Relaxed crystal structures

CuInSnSe4 (I-4), relaxed in HSE06:
{"group": "I-4", "cell": {"a": 5.817, "c": 11.34}, "sites": [["Cu", "2a", 0, 0, 0], ["In", "2b", 0, 0, 0.5], ["Sn", "2c", 0, 0.5, 0.25], ["Se", "8g", 0.2269, 0.2507, 0.8702]]}

Bi2Sn3Se6 (R-3m), relaxed in HSE06:
{"group": "R-3m", "cell": {"a": 4.201, "c": 62.078}, "sites": [["Bi", "6c", 0, 0, 0.4496], ["Sn", "3a", 0, 0, 0], ["Sn", "6c", 0, 0, 0.2762], ["Se", "6c", 0, 0, 0.0851], ["Se", "6c", 0, 0, 0.193], ["Se", "6c", 0, 0, 0.3617]]}

LiSnSe2 (Cm), relaxed in HSE06:
{"group": "Cm", "cell": {"a": 8.976, "b": 9.892, "c": 6.366, "beta": 130.57}, "sites": [["Li", "4b", 0, 0.2449, 0], ["Sn", "2a", 0.0695, 0, 0.5486], ["Sn", "2a", 0.4849, 0, 0.472], ["Se", "2a", 0.1256, 0, 0.032], ["Se", "2a", 0.4734, 0, 0.8623], ["Se", "4b", 0.1582, 0.2891, 0.5114]]}
